Relaxed surfaces of CuS (R-3m)

Miller indices refer to the conventional cell with roughly a = 3.8 Å, c = 15.6 Å. A slab's termination, or an adsorbate's site, needn't be the most stable one. Unless it was free, the lattice is the bulk crystal's, which may come from another functional.

A (0001) slab (6 Cu and 6 S atoms), relaxed in r2SCAN with the first 4 atoms held:
12
Lattice="3.7788 0 0 -1.8894 3.2726 0 0 0 28.3362" pbc="T T F"
S 0 2.182 12.724
Cu 1.889 1.091 13.199
Cu 0 2.182 15.137
S 1.889 1.091 15.612
S 0 0 7.445
Cu 0 2.182 7.697
Cu 0 0 9.739
S 0 2.182 10.441
S 1.889 1.091 17.895
Cu 0 0 18.597
Cu 1.889 1.091 20.64
S 0 0 20.891
